Relaxed structures from a DFT study of the reaction OMe* → O* + CH3* (ligand's decomposition on a metal; following MeOH → OMe* + H) on bare Rh(111)

They can include metastable forms and reference structures, such as a clean host or a free molecule. Learned potentials proposed many of the starting structures, and made any amorphous part.

A slab (CH3ORh64, net moment 1.4 μB), relaxed in r2SCAN+rVV10 with the first 32 atoms held:
69
Lattice="10.7142 0 0 -5.3571 9.2788 0 0 0 22.5" pbc="T T F"
Rh 0 1.546 6
Rh 2.679 1.546 6
Rh 5.357 1.546 6
Rh 8.036 1.546 6
Rh -1.339 3.866 6
Rh 1.339 3.866 6
Rh 4.018 3.866 6
Rh 6.696 3.866 6
Rh -2.679 6.186 6
Rh 0 6.186 6
Rh 2.679 6.186 6
Rh 5.357 6.186 6
Rh -4.018 8.506 6
Rh -1.339 8.506 6
Rh 1.339 8.506 6
Rh 4.018 8.506 6
Rh 1.339 0.773 8.187
Rh 4.018 0.773 8.187
Rh 6.696 0.773 8.187
Rh 9.375 0.773 8.187
Rh 0 3.093 8.187
Rh 2.679 3.093 8.187
Rh 5.357 3.093 8.187
Rh 8.036 3.093 8.187
Rh -1.339 5.413 8.187
Rh 1.339 5.413 8.187
Rh 4.018 5.413 8.187
Rh 6.696 5.413 8.187
Rh -2.679 7.732 8.187
Rh 0 7.732 8.187
Rh 2.679 7.732 8.187
Rh 5.357 7.732 8.187
Rh 5.356 0 10.327
Rh 8.036 0 10.327
Rh 10.713 -0.001 10.34
Rh 1.339 2.321 10.336
Rh 6.696 2.32 10.327
Rh 0 4.639 10.336
Rh 2.678 4.639 10.336
Rh 5.359 4.639 10.34
Rh 8.034 4.639 10.34
Rh -4.018 6.959 10.341
Rh -1.34 6.96 10.34
Rh 4.019 6.961 10.34
Rh -2.678 9.277 10.34
Rh 4.04 2.307 10.381
Rh 9.352 2.307 10.381
Rh 1.339 6.985 10.381
Rh 0.008 1.549 12.501
Rh 2.67 1.548 12.5
Rh 5.325 1.565 12.531
Rh 8.067 1.564 12.53
Rh -1.334 3.872 12.5
Rh 1.339 3.866 12.497
Rh 4.012 3.872 12.5
Rh 6.696 3.902 12.495
Rh -2.676 6.184 12.501
Rh -0.003 6.177 12.5
Rh 2.681 6.178 12.5
Rh 5.355 6.185 12.501
Rh -4.018 8.508 12.501
Rh -1.371 8.488 12.495
Rh 1.339 8.469 12.53
Rh 4.049 8.488 12.495
O 6.697 0.772 13.953
C 6.699 0.768 15.378
H 7.584 0.233 15.728
H 5.795 0.268 15.732
H 6.721 1.8 15.735

A slab (CH3ORh64, net moment 1.3 μB), relaxed in r2SCAN+rVV10 with the first 32 atoms held:
69
Lattice="10.7142 0 0 -5.3571 9.2788 0 0 0 22.5" pbc="T T F"
Rh 0 1.546 6
Rh 2.679 1.546 6
Rh 5.357 1.546 6
Rh 8.036 1.546 6
Rh -1.339 3.866 6
Rh 1.339 3.866 6
Rh 4.018 3.866 6
Rh 6.696 3.866 6
Rh -2.679 6.186 6
Rh 0 6.186 6
Rh 2.679 6.186 6
Rh 5.357 6.186 6
Rh -4.018 8.506 6
Rh -1.339 8.506 6
Rh 1.339 8.506 6
Rh 4.018 8.506 6
Rh 1.339 0.773 8.187
Rh 4.018 0.773 8.187
Rh 6.696 0.773 8.187
Rh 9.375 0.773 8.187
Rh 0 3.093 8.187
Rh 2.679 3.093 8.187
Rh 5.357 3.093 8.187
Rh 8.036 3.093 8.187
Rh -1.339 5.413 8.187
Rh 1.339 5.413 8.187
Rh 4.018 5.413 8.187
Rh 6.696 5.413 8.187
Rh -2.679 7.732 8.187
Rh 0 7.732 8.187
Rh 2.679 7.732 8.187
Rh 5.357 7.732 8.187
Rh 5.356 0 10.327
Rh 8.036 0 10.327
Rh 10.713 -0.001 10.34
Rh 1.339 2.321 10.336
Rh 6.696 2.32 10.327
Rh 0 4.639 10.336
Rh 2.678 4.639 10.335
Rh 5.359 4.639 10.34
Rh 8.034 4.639 10.34
Rh -4.018 6.959 10.34
Rh -1.34 6.96 10.34
Rh 4.019 6.961 10.34
Rh -2.678 9.277 10.34
Rh 4.04 2.307 10.381
Rh 9.352 2.307 10.381
Rh 1.339 6.985 10.381
Rh 0.008 1.549 12.501
Rh 2.67 1.549 12.5
Rh 5.326 1.564 12.53
Rh 8.066 1.564 12.529
Rh -1.334 3.872 12.5
Rh 1.339 3.866 12.497
Rh 4.012 3.872 12.5
Rh 6.696 3.902 12.495
Rh -2.676 6.184 12.501
Rh -0.003 6.177 12.5
Rh 2.681 6.178 12.5
Rh 5.355 6.185 12.501
Rh -4.018 8.508 12.501
Rh -1.371 8.487 12.495
Rh 1.339 8.47 12.529
Rh 4.049 8.487 12.495
O 6.696 0.773 13.959
C 6.696 0.771 15.391
H 5.788 1.261 15.747
H 7.574 1.31 15.748
H 1.366 9.018 15.745

A slab (CH3ORh64, net moment 1.4 μB), relaxed in r2SCAN+rVV10 with the first 32 atoms held:
69
Lattice="10.7142 0 0 -5.3571 9.2788 0 0 0 22.5" pbc="T T F"
Rh 0 1.546 6
Rh 2.679 1.546 6
Rh 5.357 1.546 6
Rh 8.036 1.546 6
Rh -1.339 3.866 6
Rh 1.339 3.866 6
Rh 4.018 3.866 6
Rh 6.696 3.866 6
Rh -2.679 6.186 6
Rh 0 6.186 6
Rh 2.679 6.186 6
Rh 5.357 6.186 6
Rh -4.018 8.506 6
Rh -1.339 8.506 6
Rh 1.339 8.506 6
Rh 4.018 8.506 6
Rh 1.339 0.773 8.187
Rh 4.018 0.773 8.187
Rh 6.696 0.773 8.187
Rh 9.375 0.773 8.187
Rh 0 3.093 8.187
Rh 2.679 3.093 8.187
Rh 5.357 3.093 8.187
Rh 8.036 3.093 8.187
Rh -1.339 5.413 8.187
Rh 1.339 5.413 8.187
Rh 4.018 5.413 8.187
Rh 6.696 5.413 8.187
Rh -2.679 7.732 8.187
Rh 0 7.732 8.187
Rh 2.679 7.732 8.187
Rh 5.357 7.732 8.187
Rh 2.678 0 10.327
Rh 5.358 0 10.327
Rh -1.339 2.32 10.336
Rh 4.018 2.32 10.327
Rh -2.678 4.639 10.336
Rh -0.001 4.639 10.336
Rh 2.68 4.639 10.34
Rh 5.356 4.639 10.34
Rh -4.018 6.961 10.34
Rh 1.34 6.961 10.34
Rh 4.018 6.959 10.34
Rh -5.356 9.277 10.34
Rh 2.678 9.277 10.34
Rh 1.362 2.307 10.381
Rh 6.674 2.307 10.381
Rh -1.339 6.985 10.38
Rh -0.008 1.549 12.5
Rh 8.044 1.549 12.5
Rh 2.647 1.565 12.529
Rh 5.389 1.565 12.529
Rh -1.339 3.866 12.497
Rh 1.334 3.872 12.5
Rh 4.018 3.902 12.495
Rh 6.702 3.872 12.5
Rh -2.681 6.178 12.501
Rh 0.002 6.178 12.501
Rh 2.676 6.184 12.501
Rh 5.359 6.184 12.501
Rh -4.05 8.487 12.495
Rh -1.339 8.469 12.532
Rh 1.371 8.487 12.495
Rh 4.018 8.508 12.501
O 4.017 0.775 13.953
C 4.017 0.79 15.379
H 3.121 0.28 15.739
H 4.909 0.276 15.74
H 4.019 1.827 15.721

A slab (CH3ORh64, net moment 1.4 μB), relaxed in r2SCAN+rVV10 with the first 32 atoms held:
69
Lattice="10.7142 0 0 -5.3571 9.2788 0 0 0 22.5" pbc="T T F"
Rh 0 1.546 6
Rh 2.679 1.546 6
Rh 5.357 1.546 6
Rh 8.036 1.546 6
Rh -1.339 3.866 6
Rh 1.339 3.866 6
Rh 4.018 3.866 6
Rh 6.696 3.866 6
Rh -2.679 6.186 6
Rh 0 6.186 6
Rh 2.679 6.186 6
Rh 5.357 6.186 6
Rh -4.018 8.506 6
Rh -1.339 8.506 6
Rh 1.339 8.506 6
Rh 4.018 8.506 6
Rh 1.339 0.773 8.187
Rh 4.018 0.773 8.187
Rh 6.696 0.773 8.187
Rh 9.375 0.773 8.187
Rh 0 3.093 8.187
Rh 2.679 3.093 8.187
Rh 5.357 3.093 8.187
Rh 8.036 3.093 8.187
Rh -1.339 5.413 8.187
Rh 1.339 5.413 8.187
Rh 4.018 5.413 8.187
Rh 6.696 5.413 8.187
Rh -2.679 7.732 8.187
Rh 0 7.732 8.187
Rh 2.679 7.732 8.187
Rh 5.357 7.732 8.187
Rh 0 0 10.341
Rh 2.678 0.001 10.34
Rh 8.036 0.001 10.34
Rh 1.34 2.318 10.34
Rh 4.017 2.319 10.327
Rh 6.697 2.319 10.327
Rh 9.374 2.318 10.34
Rh 0 4.64 10.336
Rh 5.357 4.64 10.327
Rh -1.339 6.959 10.336
Rh 1.339 6.959 10.336
Rh 4.019 6.959 10.34
Rh 6.695 6.959 10.34
Rh 5.357 0.026 10.381
Rh 2.701 4.626 10.381
Rh 8.013 4.626 10.381
Rh 0 1.549 12.501
Rh 2.647 1.528 12.495
Rh 5.357 1.51 12.53
Rh 8.067 1.528 12.495
Rh -1.331 3.868 12.501
Rh 1.331 3.868 12.5
Rh 3.986 3.884 12.53
Rh 6.728 3.884 12.53
Rh -2.673 6.192 12.501
Rh 0 6.185 12.497
Rh 2.673 6.192 12.5
Rh 5.357 6.222 12.496
Rh -4.015 8.504 12.502
Rh -1.342 8.497 12.5
Rh 1.342 8.497 12.501
Rh 4.015 8.504 12.501
O 5.357 3.092 13.953
C 5.361 3.091 15.379
H 4.468 2.572 15.734
H 6.256 2.575 15.73
H 5.36 4.123 15.735

A slab (CH3ORh64, net moment 1.4 μB), relaxed in r2SCAN+rVV10 with the first 32 atoms held:
69
Lattice="10.7142 0 0 -5.3571 9.2788 0 0 0 22.5" pbc="T T F"
Rh 0 1.546 6
Rh 2.679 1.546 6
Rh 5.357 1.546 6
Rh 8.036 1.546 6
Rh -1.339 3.866 6
Rh 1.339 3.866 6
Rh 4.018 3.866 6
Rh 6.696 3.866 6
Rh -2.679 6.186 6
Rh 0 6.186 6
Rh 2.679 6.186 6
Rh 5.357 6.186 6
Rh -4.018 8.506 6
Rh -1.339 8.506 6
Rh 1.339 8.506 6
Rh 4.018 8.506 6
Rh 1.339 0.773 8.187
Rh 4.018 0.773 8.187
Rh 6.696 0.773 8.187
Rh 9.375 0.773 8.187
Rh 0 3.093 8.187
Rh 2.679 3.093 8.187
Rh 5.357 3.093 8.187
Rh 8.036 3.093 8.187
Rh -1.339 5.413 8.187
Rh 1.339 5.413 8.187
Rh 4.018 5.413 8.187
Rh 6.696 5.413 8.187
Rh -2.679 7.732 8.187
Rh 0 7.732 8.187
Rh 2.679 7.732 8.187
Rh 5.357 7.732 8.187
Rh -0.002 0.006 10.339
Rh 2.679 0.001 10.338
Rh 8.036 0.007 10.341
Rh -1.343 2.332 10.349
Rh 1.338 2.323 10.336
Rh 4.019 2.32 10.331
Rh 6.699 2.323 10.329
Rh -0.009 4.636 10.349
Rh 5.362 4.637 10.334
Rh -1.338 6.954 10.336
Rh 1.333 6.954 10.341
Rh 4.019 6.957 10.337
Rh 6.699 6.952 10.342
Rh 5.357 0.015 10.357
Rh 2.687 4.632 10.36
Rh 8.032 4.63 10.366
Rh 0.002 1.546 12.492
Rh 2.634 1.517 12.494
Rh 8.076 1.513 12.492
Rh 1.355 3.864 12.494
Rh -2.686 6.183 12.492
Rh 0.004 6.192 12.497
Rh 2.687 6.18 12.496
Rh 5.354 6.239 12.496
Rh -4.012 8.501 12.498
Rh -1.335 8.514 12.494
Rh 1.335 8.512 12.496
Rh 4.011 8.497 12.497
Rh 5.355 1.521 12.579
Rh -1.346 3.865 12.603
Rh 3.994 3.877 12.58
Rh 6.71 3.876 12.572
O 5.354 3.092 13.789
C -1.331 3.858 14.675
H -0.705 3.031 15.021
H 8.361 3.73 15.039
H -0.922 4.807 15.029

A slab (CH3ORh64, net moment 1.4 μB), relaxed in r2SCAN+rVV10 with the first 32 atoms held:
69
Lattice="10.7142 0 0 -5.3571 9.2788 0 0 0 22.5" pbc="T T F"
Rh 0 1.546 6
Rh 2.679 1.546 6
Rh 5.357 1.546 6
Rh 8.036 1.546 6
Rh -1.339 3.866 6
Rh 1.339 3.866 6
Rh 4.018 3.866 6
Rh 6.696 3.866 6
Rh -2.679 6.186 6
Rh 0 6.186 6
Rh 2.679 6.186 6
Rh 5.357 6.186 6
Rh -4.018 8.506 6
Rh -1.339 8.506 6
Rh 1.339 8.506 6
Rh 4.018 8.506 6
Rh 1.339 0.773 8.187
Rh 4.018 0.773 8.187
Rh 6.696 0.773 8.187
Rh 9.375 0.773 8.187
Rh 0 3.093 8.187
Rh 2.679 3.093 8.187
Rh 5.357 3.093 8.187
Rh 8.036 3.093 8.187
Rh -1.339 5.413 8.187
Rh 1.339 5.413 8.187
Rh 4.018 5.413 8.187
Rh 6.696 5.413 8.187
Rh -2.679 7.732 8.187
Rh 0 7.732 8.187
Rh 2.679 7.732 8.187
Rh 5.357 7.732 8.187
Rh 2.682 0.01 10.334
Rh 8.034 0.001 10.338
Rh 10.711 0.001 10.333
Rh 1.341 2.324 10.333
Rh 4.022 2.328 10.349
Rh 6.695 2.323 10.327
Rh 9.368 2.322 10.337
Rh 0 4.643 10.336
Rh 5.353 4.634 10.339
Rh -1.338 6.964 10.333
Rh 4.014 6.955 10.34
Rh 6.688 6.956 10.336
Rh 5.359 0.017 10.358
Rh 2.696 4.629 10.368
Rh 8.021 4.636 10.355
Rh 1.348 6.953 10.362
Rh 2.626 1.53 12.494
Rh 8.076 1.523 12.495
Rh -0.006 1.552 12.494
Rh -1.361 3.87 12.495
Rh 1.297 3.85 12.485
Rh -2.685 6.186 12.491
Rh -0.029 6.196 12.495
Rh 2.653 6.197 12.549
Rh 5.384 6.256 12.48
Rh -4.009 8.514 12.495
Rh -1.34 8.526 12.492
Rh 1.328 8.524 12.496
Rh 4.018 8.518 12.492
Rh 5.348 1.535 12.566
Rh 6.721 3.884 12.575
Rh 3.954 3.916 12.702
O 5.414 3.059 13.8
C 3.364 5.034 14.403
H 2.782 6.021 14.443
H 4.293 5.241 14.938
H 2.736 4.341 14.969

A slab (CH3ORh64, net moment 1.4 μB), relaxed in r2SCAN+rVV10 with the first 32 atoms held:
69
Lattice="10.7142 0 0 -5.3571 9.2788 0 0 0 22.5" pbc="T T F"
Rh 0 1.546 6
Rh 2.679 1.546 6
Rh 5.357 1.546 6
Rh 8.036 1.546 6
Rh -1.339 3.866 6
Rh 1.339 3.866 6
Rh 4.018 3.866 6
Rh 6.696 3.866 6
Rh -2.679 6.186 6
Rh 0 6.186 6
Rh 2.679 6.186 6
Rh 5.357 6.186 6
Rh -4.018 8.506 6
Rh -1.339 8.506 6
Rh 1.339 8.506 6
Rh 4.018 8.506 6
Rh 1.339 0.773 8.187
Rh 4.018 0.773 8.187
Rh 6.696 0.773 8.187
Rh 9.375 0.773 8.187
Rh 0 3.093 8.187
Rh 2.679 3.093 8.187
Rh 5.357 3.093 8.187
Rh 8.036 3.093 8.187
Rh -1.339 5.413 8.187
Rh 1.339 5.413 8.187
Rh 4.018 5.413 8.187
Rh 6.696 5.413 8.187
Rh -2.679 7.732 8.187
Rh 0 7.732 8.187
Rh 2.679 7.732 8.187
Rh 5.357 7.732 8.187
Rh 2.682 0.01 10.334
Rh 8.034 0.001 10.338
Rh 10.711 0.001 10.334
Rh 1.341 2.324 10.333
Rh 4.022 2.328 10.348
Rh 6.695 2.323 10.327
Rh 9.369 2.322 10.337
Rh 0 4.643 10.336
Rh 5.353 4.634 10.339
Rh -1.338 6.964 10.333
Rh 4.013 6.954 10.342
Rh 6.687 6.956 10.336
Rh 5.359 0.017 10.357
Rh 2.696 4.628 10.368
Rh 8.021 4.636 10.355
Rh 1.348 6.954 10.362
Rh 2.627 1.529 12.494
Rh 8.077 1.523 12.495
Rh -0.006 1.552 12.494
Rh -1.361 3.87 12.494
Rh 1.296 3.85 12.485
Rh -2.686 6.187 12.491
Rh -0.029 6.198 12.494
Rh 5.383 6.255 12.481
Rh -4.009 8.513 12.494
Rh -1.341 8.525 12.492
Rh 1.328 8.524 12.495
Rh 4.019 8.518 12.493
Rh 5.348 1.535 12.566
Rh 6.721 3.883 12.575
Rh 2.654 6.197 12.551
Rh 3.955 3.916 12.7
O 5.414 3.059 13.8
C 3.329 5.004 14.404
H 2.775 6.008 14.439
H 2.67 4.323 14.948
H 4.25 5.183 14.964

A slab (CH3ORh64, net moment 1.6 μB), relaxed in r2SCAN+rVV10 with the first 32 atoms held:
69
Lattice="10.7142 0 0 -5.3571 9.2788 0 0 0 22.5" pbc="T T F"
Rh 0 1.546 6
Rh 2.679 1.546 6
Rh 5.357 1.546 6
Rh 8.036 1.546 6
Rh -1.339 3.866 6
Rh 1.339 3.866 6
Rh 4.018 3.866 6
Rh 6.696 3.866 6
Rh -2.679 6.186 6
Rh 0 6.186 6
Rh 2.679 6.186 6
Rh 5.357 6.186 6
Rh -4.018 8.506 6
Rh -1.339 8.506 6
Rh 1.339 8.506 6
Rh 4.018 8.506 6
Rh 1.339 0.773 8.187
Rh 4.018 0.773 8.187
Rh 6.696 0.773 8.187
Rh 9.375 0.773 8.187
Rh 0 3.093 8.187
Rh 2.679 3.093 8.187
Rh 5.357 3.093 8.187
Rh 8.036 3.093 8.187
Rh -1.339 5.413 8.187
Rh 1.339 5.413 8.187
Rh 4.018 5.413 8.187
Rh 6.696 5.413 8.187
Rh -2.679 7.732 8.187
Rh 0 7.732 8.187
Rh 2.679 7.732 8.187
Rh 5.357 7.732 8.187
Rh 10.712 0.002 10.336
Rh -1.342 2.331 10.343
Rh 1.34 2.319 10.334
Rh 4.018 2.318 10.328
Rh 6.696 2.319 10.328
Rh -0.007 4.637 10.346
Rh 5.359 4.637 10.327
Rh -1.34 6.952 10.339
Rh 1.332 6.958 10.343
Rh 4.013 6.959 10.334
Rh 6.696 6.954 10.338
Rh -2.677 9.277 10.337
Rh 5.356 0.015 10.359
Rh 8.031 0.017 10.367
Rh 2.686 4.632 10.356
Rh 8.028 4.627 10.364
Rh 0.034 1.528 12.484
Rh 2.639 1.513 12.492
Rh 1.349 3.862 12.491
Rh 6.664 3.9 12.54
Rh -2.686 6.183 12.496
Rh -0.013 6.167 12.501
Rh 2.677 6.174 12.495
Rh 5.349 6.239 12.492
Rh -4.008 8.492 12.497
Rh -1.335 8.506 12.496
Rh 1.329 8.504 12.498
Rh 4.012 8.484 12.494
Rh 5.347 1.519 12.575
Rh 8.091 1.512 12.551
Rh -1.359 3.837 12.586
Rh 3.986 3.874 12.577
O 5.342 3.086 13.79
H 8.218 1.864 14.441
C 8.79 2.852 14.358
H -0.991 2.665 14.896
H 8.155 3.555 14.903
